Relaxed point defects in HoNdTeSiO4 (Pbcm)

Each is one defect in a periodic cell, named by the atoms that it adds and removes. Nearby atoms may have rearranged, and its site needn't be the most stable one. Unless it was free, the lattice is the bulk crystal's, which may come from another functional.

O in place of one Nd atom (Ho8Nd7O33Si8Te8, charge -5), loosely relaxed in r2SCAN:
64
Lattice="6.3526 -7.0754 0 -6.3526 -7.0754 0 0 0 -10.8131" pbc="T T T"
Si 0.751 -12.473 -10.806
Nd 2.626 -9.164 -10.764
Nd 3.993 -5.504 -10.762
Si -0.607 -1.4 -10.7
O -1.615 -10.058 -10.404
O 1.718 -6.519 -10.411
O -4.489 -6.484 -10.324
O -1.508 -2.695 -10.197
O 5.844 -6.905 -10.109
O -0.022 -11.861 -9.459
O 0.383 -8.698 -9.531
O -0.114 -5.087 -9.467
O 0.628 -1.784 -9.457
Ho -5.571 -6.8 -8.282
Ho -0.583 -3.263 -8.25
Ho 0.752 -6.753 -8.179
Te 2.652 -11.042 -8.058
Ho -0.618 -10.282 -8.118
Te -2.457 -7.555 -8.064
Te 2.7 -4.022 -8.1
Te 3.772 -7.529 -8.038
O -0.256 -12.212 -6.721
O 0.355 -8.642 -6.69
O -0.23 -5.135 -6.726
O 0.38 -1.584 -6.711
O -4.617 -6.506 -5.866
O 1.704 -6.505 -5.853
O -1.585 -2.993 -5.869
O -1.583 -10.046 -5.802
Si 0.742 -12.378 -5.431
Nd -3.817 -8.77 -5.363
Si -0.631 -8.799 -5.379
Nd 2.523 -8.849 -5.413
Nd -2.415 -5.259 -5.4
Si 0.758 -5.257 -5.417
Nd 3.931 -5.275 -5.439
Si -0.634 -1.759 -5.439
O 1.677 -11.133 -4.959
O 4.745 -7.6 -5.009
O 1.715 -4.003 -5.024
O -1.578 -7.554 -4.945
O -0.26 -12.547 -4.133
O 0.368 -8.961 -4.09
O -0.245 -5.381 -4.122
O 0.324 -1.914 -4.108
Te -3.769 -6.659 -2.765
Te 2.585 -6.488 -2.812
Te -2.501 -3.128 -2.798
Ho 0.753 -10.923 -2.658
Te -2.488 -10.14 -2.738
Ho 5.606 -7.369 -2.724
Ho -0.668 -7.273 -2.599
Ho 0.737 -3.754 -2.627
O -0.133 -5.448 -1.392
O -0.275 -12.579 -1.349
O 0.402 -9.003 -1.348
O 0.352 -1.7 -1.254
O 4.399 -7.811 -0.822
O 1.587 -11.178 -0.592
O -1.522 -7.642 -0.515
O 1.699 -4.011 -0.48
Nd -3.748 -8.671 -0.055
Si -0.599 -8.87 -0.04
Si 0.745 -5.264 -0.029

O in place of one Nd atom (Ho8Nd7O33Si8Te8, charge +2, atomic moments summing to 0.6 μB), loosely relaxed in r2SCAN:
64
Lattice="6.3526 -7.0754 0 -6.3526 -7.0754 0 0 0 -10.8131" pbc="T T T"
Nd 2.464 -8.852 -10.805
Si -0.72 -8.846 -10.799
O -2.71 -5.299 -10.805
O -5.099 -6.719 -10.525
O 1.689 -6.545 -10.381
O -1.637 -10.117 -10.346
O -1.752 -2.868 -10.297
O -0.442 -12.28 -9.465
O 0.251 -8.681 -9.457
O 0.315 -1.755 -9.525
O -0.113 -5.116 -9.413
Te -3.253 -4.894 -8.899
Ho -5.902 -6.951 -8.298
Ho -0.661 -3.341 -8.213
Ho -0.663 -10.414 -8.132
Te 3.691 -7.674 -8.093
Te -2.811 -7.533 -8.136
Ho 0.734 -6.801 -8.142
Te 2.691 -3.878 -8.079
O -0.137 -12.388 -6.734
O 0.267 -8.665 -6.728
O -0.262 -5.173 -6.706
O 0.294 -1.593 -6.71
O -1.62 -10.106 -5.88
O 1.722 -6.52 -5.872
O -1.71 -2.991 -5.866
O 1.87 -11.111 -5.475
Si 0.855 -12.383 -5.41
Nd -3.915 -8.889 -5.432
Si -0.708 -8.843 -5.4
Nd 2.438 -8.8 -5.389
O -4.487 -6.582 -5.351
Nd -2.367 -5.312 -5.396
Si 0.749 -5.306 -5.407
Nd 3.967 -5.313 -5.41
Si -0.708 -1.778 -5.418
O -1.709 -7.629 -4.952
O 4.734 -7.59 -4.937
O 1.724 -4.094 -4.943
O -0.14 -12.375 -4.088
O 0.295 -9.026 -4.108
O -0.26 -5.438 -4.106
O 0.267 -1.955 -4.089
Te 3.539 -10.149 -2.676
Te -2.671 -10.013 -2.717
Ho 5.69 -7.274 -2.69
Te 2.694 -6.734 -2.745
Ho 0.736 -3.814 -2.671
Ho -0.664 -7.269 -2.6
Ho 0.449 -10.74 -2.519
Te -3.267 -5.724 -1.967
O -0.441 -12.486 -1.354
O -0.114 -5.496 -1.401
O 0.251 -1.929 -1.36
O 0.314 -8.857 -1.293
O -1.75 -7.739 -0.515
O 4.715 -7.57 -0.471
O 1.689 -4.068 -0.434
O 1.252 -10.97 -0.292
Si 0.533 -12.383 -0.003
Nd -3.885 -8.833 -0.014
Si 0.684 -5.306 -0.001
Nd 3.801 -5.305 -0.003
Si -0.72 -1.765 -0.018

O in place of one Nd atom (Ho8Nd7O33Si8Te8, charge -4, atomic moments summing to 0.7 μB), loosely relaxed in r2SCAN:
64
Lattice="6.3526 -7.0754 0 -6.3526 -7.0754 0 0 0 -10.8131" pbc="T T T"
O -5.311 -6.957 -10.783
Si -0.587 -1.738 -10.801
Si 0.856 -12.398 -10.645
O -1.614 -10.054 -10.402
O 1.732 -6.562 -10.417
O -1.599 -2.916 -10.333
O -0.43 -12.208 -9.526
O 0.329 -8.67 -9.536
O -0.118 -5.138 -9.473
O 0.389 -1.778 -9.453
O -4.397 -5.45 -9.288
Ho -0.702 -10.332 -8.151
Ho -5.677 -6.866 -8.239
Ho 0.758 -6.793 -8.185
Ho -0.698 -3.35 -8.24
Te 2.561 -10.741 -8.055
Te -2.551 -7.579 -8.129
Te 3.841 -7.523 -8.105
Te 2.644 -4.038 -8.091
O -0.268 -12.2 -6.743
O 0.304 -8.638 -6.722
O -0.264 -5.181 -6.733
O 0.341 -1.66 -6.712
O -4.653 -6.499 -5.939
O 1.709 -6.532 -5.861
O -1.615 -10.068 -5.835
O -1.628 -3.03 -5.85
Si 0.731 -12.362 -5.448
Nd -3.864 -8.818 -5.423
Si -0.674 -8.807 -5.414
Nd -2.457 -5.287 -5.433
Si 0.733 -5.306 -5.431
Nd 3.929 -5.301 -5.42
Si -0.665 -1.791 -5.418
Nd 2.504 -8.814 -5.344
O 1.689 -11.137 -4.98
O -1.658 -7.582 -4.992
O 4.744 -7.605 -5.018
O 1.687 -4.067 -4.994
O -0.259 -12.545 -4.145
O 0.316 -8.946 -4.111
O -0.266 -5.46 -4.134
O 0.327 -1.933 -4.112
Te -2.521 -10.151 -2.767
Te -3.792 -6.624 -2.77
Te 2.649 -6.603 -2.76
Te -2.528 -3.07 -2.761
Ho 0.736 -3.835 -2.686
Ho 0.721 -10.906 -2.608
Ho -0.712 -7.287 -2.63
Ho 5.775 -7.281 -2.614
O 0.361 -8.952 -1.356
O -0.113 -5.499 -1.4
O -0.312 -12.426 -1.325
O 0.315 -2.019 -1.347
O 1.551 -11.072 -0.51
O -1.614 -7.657 -0.543
O 4.757 -7.615 -0.474
O 1.737 -4.069 -0.453
Nd -3.796 -8.689 -0.134
Nd 3.962 -5.28 -0.077
Nd 2.605 -9 -0.005
Si -0.638 -8.837 -0.047
Si 0.749 -5.316 -0.029

O in place of one Ho atom (Ho7Nd8O33Si8Te8, charge -1), loosely relaxed in r2SCAN:
64
Lattice="6.3526 -7.0754 0 -6.3526 -7.0754 0 0 0 -10.8131" pbc="T T T"
Si 0.696 -12.444 -10.801
Nd -3.981 -8.815 -10.786
Si -0.771 -8.827 -10.789
O -4.656 -6.605 -10.603
O -1.766 -3.048 -10.501
O 1.677 -6.556 -10.38
O -1.801 -9.989 -10.315
O -0.354 -12.123 -9.614
O 0.306 -1.879 -9.607
O 0.187 -8.653 -9.467
O -0.271 -5.162 -9.514
Te 2.674 -10.748 -8.108
Ho -0.617 -10.534 -8.112
Te 3.645 -7.895 -8.102
Te -2.882 -7.187 -8.111
Ho 0.711 -6.813 -8.11
O -4.192 -5.721 -8.147
Te 2.649 -4.125 -8.114
Ho -0.546 -3.273 -8.107
O 0.187 -8.653 -6.754
O -0.269 -5.162 -6.704
O -0.35 -12.118 -6.608
O 0.312 -1.872 -6.611
O -1.802 -9.987 -5.903
O 1.679 -6.555 -5.839
O -1.76 -3.045 -5.722
O -4.642 -6.585 -5.639
Si 0.701 -12.436 -5.421
Nd -3.976 -8.806 -5.425
Si -0.77 -8.825 -5.432
Si 0.708 -5.326 -5.393
Si -0.732 -1.841 -5.369
Nd 2.434 -8.832 -5.293
Nd -2.506 -5.293 -5.324
Nd 3.917 -5.262 -5.319
O 1.656 -11.171 -4.967
O -1.678 -7.571 -4.957
O 4.698 -7.624 -4.975
O 1.67 -4.097 -4.935
O -0.282 -12.57 -4.071
O 0.229 -9.036 -4.13
O -0.291 -5.477 -4.087
O 0.252 -1.959 -4.039
Ho 0.675 -10.95 -2.704
Te -2.546 -10.197 -2.705
Ho -0.737 -7.372 -2.703
Ho 5.663 -7.368 -2.701
Te 2.526 -6.676 -2.702
Te -3.769 -6.64 -2.711
Ho 0.713 -3.828 -2.703
Te -2.589 -3.119 -2.701
O 0.248 -1.963 -1.367
O -0.288 -12.566 -1.339
O 0.231 -9.039 -1.276
O -0.293 -5.478 -1.318
O -1.679 -7.575 -0.454
O 1.669 -4.1 -0.472
O 1.657 -11.181 -0.435
O 4.696 -7.625 -0.428
Nd 2.431 -8.839 -0.111
Nd -2.513 -5.302 -0.08
Nd 3.913 -5.264 -0.089
Si 0.705 -5.327 -0.012
Si -0.736 -1.845 -0.038

O in place of one Ho atom (Ho7Nd8O33Si8Te8, charge -3), loosely relaxed in r2SCAN:
64
Lattice="6.3526 -7.0754 0 -6.3526 -7.0754 0 0 0 -10.8131" pbc="T T T"
Si 0.681 -12.406 -10.773
Si -0.766 -8.812 -10.802
Nd 2.407 -8.839 -10.759
O -4.646 -6.532 -10.455
O -1.816 -2.995 -10.454
Nd -3.976 -8.81 -10.431
O 1.596 -6.525 -10.391
O -1.79 -9.974 -10.305
O -0.393 -12.075 -9.613
O 0.218 -1.832 -9.572
O 0.242 -8.691 -9.507
O -0.31 -5.043 -9.52
Te 2.457 -10.888 -8.11
Ho -0.687 -10.447 -8.11
O -3.248 -8.553 -8.11
Te 3.815 -7.508 -8.111
Te -2.269 -6.808 -8.112
Ho 0.75 -6.789 -8.111
Te 2.537 -4.202 -8.11
Ho -0.792 -3.176 -8.108
O 0.249 -8.683 -6.714
O -0.308 -5.048 -6.702
O -0.392 -12.075 -6.606
O 0.22 -1.829 -6.65
O -1.786 -9.967 -5.925
Nd -3.975 -8.811 -5.787
O -4.645 -6.531 -5.766
O 1.6 -6.523 -5.829
O -1.813 -2.994 -5.767
Si 0.681 -12.406 -5.445
Si -0.763 -8.806 -5.422
Nd 2.409 -8.845 -5.447
Si 0.671 -5.254 -5.405
Nd 3.889 -5.276 -5.393
Si -0.769 -1.809 -5.366
Nd -2.554 -5.257 -5.327
O 4.662 -7.603 -4.958
O -1.679 -7.543 -4.988
O 1.667 -4.04 -4.971
O 1.613 -11.142 -4.945
O -0.282 -12.584 -4.087
O 0.225 -8.992 -4.113
O -0.309 -5.401 -4.086
O 0.233 -1.937 -4.065
Ho 0.667 -10.917 -2.704
Te -2.552 -10.12 -2.712
Ho 5.638 -7.35 -2.703
Ho -0.75 -7.328 -2.703
Te -3.782 -6.59 -2.696
Te 2.52 -6.574 -2.701
Ho 0.755 -3.755 -2.704
Te -2.646 -2.999 -2.703
O -0.281 -12.581 -1.319
O 0.225 -8.997 -1.296
O -0.309 -5.399 -1.322
O 0.233 -1.939 -1.343
O 1.613 -11.142 -0.46
O 4.662 -7.604 -0.45
O -1.68 -7.547 -0.42
O 1.669 -4.042 -0.438
Nd -2.553 -5.262 -0.092
Si 0.671 -5.254 -0.003
Nd 3.89 -5.282 -0.026
Si -0.77 -1.812 -0.043

O in place of one Ho atom (Ho7Nd8O33Si8Te8, charge -5), loosely relaxed in r2SCAN:
64
Lattice="6.3526 -7.0754 0 -6.3526 -7.0754 0 0 0 -10.8131" pbc="T T T"
Si 0.691 -12.406 -10.794
O -1.936 -3.056 -10.563
O -4.643 -6.528 -10.504
O 1.629 -6.489 -10.402
O -1.758 -9.955 -10.334
Nd -4.017 -8.753 -10.115
O 0.064 -1.948 -9.667
O -0.383 -12.064 -9.641
O 0.339 -8.735 -9.57
O -0.231 -4.966 -9.541
Te 2.489 -11.109 -8.119
Ho -0.605 -10.405 -8.121
O -4.488 -8.343 -8.119
Te 3.79 -7.63 -8.121
Te -2.028 -7.176 -8.13
Ho 0.818 -6.729 -8.12
Te 2.755 -4.257 -8.122
Ho -0.835 -3.189 -8.121
O 0.344 -8.723 -6.678
O -0.229 -4.972 -6.703
O -0.38 -12.069 -6.602
O 0.066 -1.95 -6.575
Nd -4.017 -8.757 -6.131
O -1.751 -9.953 -5.92
O 1.634 -6.488 -5.839
O -4.64 -6.531 -5.734
O -1.931 -3.061 -5.679
Si 0.692 -12.409 -5.447
Nd 2.401 -8.853 -5.412
Si -0.723 -8.808 -5.419
Nd -2.53 -5.344 -5.423
Si 0.722 -5.205 -5.406
Nd 3.92 -5.235 -5.35
Si -0.86 -1.898 -5.285
O 1.619 -11.152 -4.951
O 1.74 -4.011 -4.985
O 4.627 -7.635 -4.931
O -1.547 -7.506 -4.935
O -0.268 -12.618 -4.095
O 0.261 -9.018 -4.102
O -0.259 -5.34 -4.09
O 0.159 -1.993 -4.012
Ho 0.691 -10.933 -2.715
Te -2.459 -10.218 -2.722
Te 3.64 -10.066 -2.717
Ho 5.624 -7.382 -2.715
Ho -0.704 -7.304 -2.717
Te -3.722 -6.587 -2.71
Te 2.502 -6.587 -2.712
Ho 0.842 -3.733 -2.715
O 0.155 -1.994 -1.418
O -0.268 -12.614 -1.335
O 0.26 -9.021 -1.333
O -0.259 -5.339 -1.34
O 1.619 -11.151 -0.478
O 4.626 -7.632 -0.498
O -1.544 -7.507 -0.499
O 1.741 -4.012 -0.447
Nd 3.918 -5.231 -0.092
Si -0.862 -1.896 -0.145
Si -0.726 -8.813 -0.018
Nd 2.399 -8.845 -0.011
Nd -2.529 -5.344 -0.015
Si 0.721 -5.203 -0.023

O in place of one Ho atom (Ho7Nd8O33Si8Te8, charge -2, atomic moments summing to 0.6 μB), loosely relaxed in r2SCAN:
64
Lattice="6.3526 -7.0754 0 -6.3526 -7.0754 0 0 0 -10.8131" pbc="T T T"
Si 0.679 -12.396 -10.775
Si -0.775 -8.806 -10.799
Nd -3.979 -8.792 -10.456
O -4.642 -6.514 -10.455
O -1.812 -2.993 -10.478
O 1.614 -6.529 -10.405
O -1.802 -9.973 -10.317
O -0.393 -12.072 -9.609
O 0.226 -1.829 -9.569
O 0.224 -8.687 -9.498
O -0.293 -5.056 -9.524
Te 2.553 -10.878 -8.111
Ho -0.732 -10.447 -8.11
O -3.217 -8.543 -8.111
Te 3.667 -7.734 -8.112
Ho 0.717 -6.803 -8.11
Te -2.365 -6.741 -8.111
Te 2.598 -4.284 -8.108
Ho -0.704 -3.22 -8.109
O 0.23 -8.682 -6.722
O -0.291 -5.059 -6.697
O 0.228 -1.827 -6.651
O -0.39 -12.073 -6.613
O -1.798 -9.969 -5.91
Nd -3.977 -8.792 -5.763
O -4.639 -6.513 -5.766
O 1.615 -6.528 -5.814
O -1.81 -2.993 -5.742
Si 0.68 -12.396 -5.445
Si -0.773 -8.803 -5.424
Si 0.683 -5.262 -5.395
Si -0.767 -1.803 -5.369
Nd 2.401 -8.807 -5.335
Nd -2.542 -5.24 -5.278
Nd 3.898 -5.233 -5.328
O 4.667 -7.588 -4.97
O -1.693 -7.541 -4.998
O 1.669 -4.04 -4.96
O 1.61 -11.129 -4.942
O -0.282 -12.573 -4.085
O 0.209 -8.986 -4.108
O -0.303 -5.409 -4.08
O 0.24 -1.925 -4.069
Ho 0.663 -10.923 -2.704
Te -2.553 -10.155 -2.709
Ho 5.661 -7.351 -2.703
Ho -0.76 -7.327 -2.704
Te -3.79 -6.609 -2.699
Te 2.513 -6.612 -2.701
Ho 0.739 -3.746 -2.703
Te -2.621 -3.025 -2.704
O -0.282 -12.57 -1.324
O 0.21 -8.989 -1.3
O -0.302 -5.409 -1.327
O 0.24 -1.924 -1.338
O 1.61 -11.13 -0.465
O 4.666 -7.588 -0.437
O -1.694 -7.543 -0.412
O 1.671 -4.041 -0.447
Nd 2.4 -8.804 -0.06
Nd -2.542 -5.242 -0.138
Nd 3.897 -5.236 -0.091
Si 0.683 -5.262 -0.011
Si -0.769 -1.803 -0.038

O in place of one Ho atom (Ho7Nd8O33Si8Te8, charge -4, atomic moments summing to 0.7 μB), loosely relaxed in r2SCAN:
64
Lattice="6.3526 -7.0754 0 -6.3526 -7.0754 0 0 0 -10.8131" pbc="T T T"
Si 0.741 -12.396 -10.795
Si -0.757 -8.795 -10.809
Nd -2.487 -5.279 -10.796
Si 0.724 -5.205 -10.799
O -4.599 -6.518 -10.462
O -1.833 -2.978 -10.522
O 1.608 -6.51 -10.413
O -1.813 -9.924 -10.313
Nd -4.085 -8.791 -10.171
O -0.349 -12.052 -9.666
O 0.034 -1.531 -9.649
O 0.292 -8.712 -9.536
O -0.22 -4.986 -9.486
Te 2.536 -11.025 -8.108
Ho -0.563 -10.456 -8.108
Te 3.653 -7.768 -8.111
Te -2.297 -7.236 -8.111
Ho 0.677 -6.787 -8.112
Te 3.049 -4.732 -8.126
Ho -0.487 -3.023 -8.111
O 1.689 -2.514 -8.113
O 0.295 -8.708 -6.685
O -0.217 -4.989 -6.738
O -0.347 -12.056 -6.556
O 0.033 -1.533 -6.571
Nd -4.086 -8.798 -6.049
O -1.809 -9.923 -5.91
O -4.597 -6.52 -5.76
O 1.61 -6.513 -5.808
O -1.832 -2.98 -5.693
Si 0.742 -12.399 -5.426
Si -0.756 -8.793 -5.412
Nd 2.384 -8.832 -5.386
Nd -2.487 -5.277 -5.439
Si 0.725 -5.208 -5.423
Si -0.868 -1.749 -5.279
Nd 3.955 -5.168 -5.21
O 1.722 -3.972 -5.067
O 1.675 -11.141 -4.936
O -1.545 -7.467 -4.945
O 4.565 -7.553 -4.849
O -0.217 -12.585 -4.063
O 0.227 -9.035 -4.1
O -0.263 -5.292 -4.102
O 0.19 -1.914 -4.036
Ho 0.737 -10.913 -2.704
Te -2.53 -10.119 -2.704
Ho -0.715 -7.279 -2.703
Ho 5.655 -7.325 -2.703
Te -3.706 -6.529 -2.702
Te 2.453 -6.537 -2.702
Ho 0.764 -3.688 -2.707
Te -2.664 -2.97 -2.701
O 0.19 -1.915 -1.369
O -0.219 -12.581 -1.344
O 0.228 -9.037 -1.307
O -0.262 -5.289 -1.307
O 4.566 -7.552 -0.555
O 1.674 -11.139 -0.472
O -1.549 -7.47 -0.462
O 1.722 -3.968 -0.341
Nd 3.951 -5.17 -0.198
Si -0.868 -1.748 -0.126
Nd 2.383 -8.825 -0.01

O in place of one Si atom (Ho8Nd8O33Si7Te8, charge +2), loosely relaxed in r2SCAN:
64
Lattice="6.3526 -7.0754 0 -6.3526 -7.0754 0 0 0 -10.8131" pbc="T T T"
Si -0.71 -8.827 -10.794
Nd -2.534 -5.302 -10.778
Nd -3.882 -8.963 -10.639
O 1.547 -12.306 -10.423
O -1.656 -10.097 -10.399
O 1.699 -6.552 -10.383
O -1.566 -3.044 -10.415
O 0.28 -1.495 -9.59
O 0.312 -8.725 -9.522
O -0.258 -5.185 -9.528
O -3.763 -7.029 -9.255
O -0.903 -12.5 -9.102
Ho -5.813 -6.708 -8.267
Te 2.598 -10.711 -8.245
Ho -0.751 -10.489 -8.199
Ho 0.692 -6.837 -8.169
Ho -0.557 -3.31 -8.176
Te 3.531 -8.035 -8.131
Te 2.53 -3.977 -8.11
Te -2.373 -7.457 -7.887
O 0.212 -1.546 -6.792
O -0.271 -12.177 -6.705
O 0.228 -8.725 -6.712
O -0.264 -5.12 -6.744
O -4.627 -6.491 -5.946
O 1.69 -6.524 -5.911
O -1.687 -3.005 -5.868
O -1.761 -10.11 -5.778
Nd -3.99 -8.865 -5.564
Nd -2.44 -5.261 -5.455
Si -0.761 -1.737 -5.461
Si 0.756 -12.356 -5.447
Si -0.762 -8.881 -5.41
Si 0.726 -5.295 -5.438
Nd 3.901 -5.308 -5.441
Nd 2.374 -8.817 -5.243
O -1.7 -7.588 -5.098
O 1.735 -11.137 -5.04
O 4.606 -7.589 -5.037
O 1.696 -4.078 -4.953
O -0.246 -12.542 -4.164
O 0.25 -1.877 -4.172
O 0.203 -9.022 -4.08
O -0.284 -5.453 -4.142
Te 2.58 -6.593 -2.763
Te -2.9 -9.561 -2.728
Ho -0.561 -7.261 -2.727
Ho 5.615 -7.212 -2.707
Te -3.603 -6.654 -2.659
Ho 0.612 -3.734 -2.72
Te -2.672 -3.293 -2.734
Ho 0.509 -10.956 -2.541
O -0.719 -12.393 -1.662
O 0.297 -1.86 -1.374
O 0.238 -8.974 -1.328
O -0.25 -5.484 -1.348
O 1.729 -11.184 -0.533
O 4.626 -7.654 -0.503
O 1.667 -4.068 -0.487
O -1.699 -7.593 -0.296
Nd 2.438 -8.817 -0.156
Si -0.703 -1.763 -0.075
Si 0.736 -5.322 -0.035
Nd 4.058 -5.336 -0.036

O in place of one Si atom (Ho8Nd8O33Si7Te8, charge -2), loosely relaxed in r2SCAN:
64
Lattice="6.3526 -7.0754 0 -6.3526 -7.0754 0 0 0 -10.8131" pbc="T T T"
Si 0.653 -5.327 -10.798
Nd 2.365 -9.008 -10.726
Si -0.779 -8.769 -10.738
Nd 4.04 -5.433 -10.683
Nd -2.976 -5.323 -10.729
Nd -3.943 -8.915 -10.49
O -1.691 -10.07 -10.396
O -1.753 -3.086 -10.448
O 1.585 -6.584 -10.349
O -4.582 -6.791 -10.154
O -0.309 -5.14 -9.476
O 0.155 -1.724 -9.503
O 0.237 -8.678 -9.443
O -0.668 -12.341 -9.18
Ho -5.735 -6.7 -8.343
Ho -0.644 -10.47 -8.187
Te 3.696 -7.623 -8.084
Ho 0.656 -6.823 -8.122
Te 2.524 -3.97 -8.075
Ho -0.763 -3.31 -8.15
Te 2.518 -11.108 -8.028
Te -2.42 -7.56 -7.99
O 0.271 -1.599 -6.804
O -0.257 -5.135 -6.7
O -0.234 -12.181 -6.612
O 0.278 -8.836 -6.607
O 1.658 -6.586 -5.893
O -1.638 -3.009 -5.905
O -4.641 -6.591 -5.797
O -1.75 -10.159 -5.615
Nd -3.932 -8.928 -5.62
Nd -2.438 -5.411 -5.494
Nd 3.945 -5.418 -5.535
Si -0.691 -1.744 -5.487
Nd 2.41 -8.943 -5.435
Si 0.754 -5.325 -5.413
Si 0.769 -12.417 -5.335
Si -0.716 -8.944 -5.299
O 4.667 -7.627 -5.017
O 1.81 -11.255 -4.879
O -1.62 -7.642 -4.896
O 1.753 -4.129 -4.944
O 0.298 -1.948 -4.189
O -0.255 -12.612 -4.08
O -0.231 -5.494 -4.115
O 0.287 -9.072 -3.997
Te -2.218 -3.143 -3.115
Ho -0.538 -7.275 -2.694
Te -3.739 -6.805 -2.699
Te 2.588 -6.579 -2.735
Te -2.921 -9.477 -2.635
Ho 5.576 -7.24 -2.647
Ho 0.703 -3.823 -2.643
Ho 0.584 -10.963 -2.11
O 2.827 -10.686 -1.76
O -0.807 -12.451 -1.562
O -0.291 -5.46 -1.333
O 0.28 -1.942 -1.303
O 0.212 -8.89 -1.247
O 4.604 -7.719 -0.484
O 1.649 -4.112 -0.438
O -1.742 -7.545 -0.341
O 1.348 -11.04 -0.099
Si -0.772 -1.857 -0.044

O in place of one Si atom (Ho8Nd8O33Si7Te8, charge -4), loosely relaxed in r2SCAN:
64
Lattice="6.3526 -7.0754 0 -6.3526 -7.0754 0 0 0 -10.8131" pbc="T T T"
Nd 2.366 -8.954 -10.756
Si 0.63 -5.356 -10.79
Nd -3.023 -5.275 -10.788
Nd -3.922 -8.865 -10.709
Si -0.779 -8.81 -10.737
Nd 4.073 -5.402 -10.749
O -1.722 -3.114 -10.42
O -1.706 -10.081 -10.341
O 1.577 -6.596 -10.337
O -4.598 -6.787 -10.182
O -0.317 -5.165 -9.459
O 0.19 -1.734 -9.517
O 0.22 -8.681 -9.437
O -0.673 -12.323 -9.185
Ho -5.731 -6.707 -8.364
Ho -0.715 -10.465 -8.135
Te 3.697 -7.629 -8.094
Ho 0.654 -6.83 -8.11
Te 2.499 -3.968 -8.056
Ho -0.731 -3.312 -8.141
Te 2.503 -11.084 -8.015
Te -2.481 -7.545 -7.998
O 0.303 -1.556 -6.803
O -0.292 -5.169 -6.678
O -0.275 -12.197 -6.603
O 0.294 -8.705 -6.644
O 1.689 -6.548 -5.872
O -1.601 -2.982 -5.91
O -1.687 -10.096 -5.798
O -4.648 -6.542 -5.756
Nd -3.902 -8.857 -5.454
Si -0.671 -1.7 -5.5
Si -0.718 -8.865 -5.357
Nd 2.421 -8.865 -5.397
Nd -2.487 -5.363 -5.433
Si 0.718 -5.344 -5.392
Nd 3.928 -5.302 -5.361
Si 0.739 -12.373 -5.328
O 4.69 -7.575 -5.044
O 1.736 -11.152 -4.935
O -1.713 -7.642 -4.908
O 1.671 -4.116 -4.916
O 0.317 -1.907 -4.197
O -0.289 -12.566 -4.073
O 0.268 -8.972 -4.058
O -0.255 -5.559 -4.094
Te -2.167 -3.105 -3.126
Te -2.625 -10.11 -2.707
Ho -0.748 -7.368 -2.653
Te 2.545 -6.772 -2.718
Te -3.842 -6.597 -2.673
Ho 5.66 -7.286 -2.648
Ho 0.794 -3.904 -2.637
Ho 0.631 -11.061 -2.133
O 2.853 -10.457 -1.742
O -0.643 -12.611 -1.464
O -0.305 -5.508 -1.324
O 0.299 -1.99 -1.304
O 0.2 -8.922 -1.241
O 4.612 -7.765 -0.485
O -1.763 -7.605 -0.378
O 1.62 -4.141 -0.431
O 1.39 -11.037 -0.109
Si -0.754 -1.888 -0.039

O in place of one Si atom (Ho8Nd8O33Si7Te8, charge -6), loosely relaxed in r2SCAN:
64
Lattice="6.3526 -7.0754 0 -6.3526 -7.0754 0 0 0 -10.8131" pbc="T T T"
Si -0.749 -8.784 -10.786
Si 0.719 -5.267 -10.798
Si -0.637 -1.564 -10.793
O -1.81 -9.934 -10.409
O 1.565 -6.569 -10.332
O -1.658 -2.829 -10.287
O -3.934 -6.518 -10.074
O 0.255 -8.708 -9.481
O -0.281 -5.07 -9.499
O -0.587 -12.028 -9.361
O 0.388 -1.803 -9.409
Ho -5.644 -6.517 -8.862
Te 2.541 -11.038 -8.091
Ho -0.738 -10.364 -8.08
Te 3.779 -7.515 -8.106
Ho 0.66 -6.802 -8.128
Ho -0.703 -3.206 -8.128
Te 2.569 -4.011 -8.034
Te -2.385 -7.615 -7.916
O -0.252 -12.239 -6.708
O -0.286 -5.144 -6.71
O 0.295 -1.688 -6.671
O 0.35 -8.738 -6.611
O 1.645 -6.559 -5.88
O -1.672 -3.018 -5.864
O -1.627 -10.13 -5.762
O -4.574 -6.564 -5.757
Nd -3.926 -8.866 -5.502
Si 0.747 -12.435 -5.433
Nd 2.477 -8.897 -5.384
Nd 3.948 -5.362 -5.4
Nd -2.476 -5.331 -5.415
Si 0.706 -5.321 -5.412
Si -0.71 -1.772 -5.385
Si -0.678 -8.886 -5.329
O 4.625 -7.633 -5.056
O 1.702 -11.184 -5.002
O 1.655 -4.091 -4.967
O -1.606 -7.631 -4.853
O -0.266 -12.629 -4.164
O -0.3 -5.478 -4.12
O 0.312 -1.883 -4.106
O 0.311 -9.048 -4.023
Te -2.701 -10.002 -2.766
Te 2.484 -6.632 -2.765
Te -2.451 -3.099 -2.848
Ho -0.665 -7.338 -2.661
Ho 0.693 -3.785 -2.696
Te -3.835 -6.583 -2.647
Ho 0.735 -10.962 -2.425
Ho 5.788 -7.183 -2.414
O -0.717 -12.27 -1.642
O 0.234 -8.975 -1.283
O -0.258 -5.395 -1.314
O 0.196 -2.167 -1.327
O 1.886 -10.944 -0.607
O 4.398 -7.727 -0.611
O -1.594 -7.494 -0.463
O 1.762 -4.112 -0.415
O -6.106 -7.185 -0.172
Nd -3.958 -8.624 -0.092
Nd -2.552 -5.073 -0.125
Nd 2.462 -8.864 -0.004
Nd 4.074 -5.248 -0.033
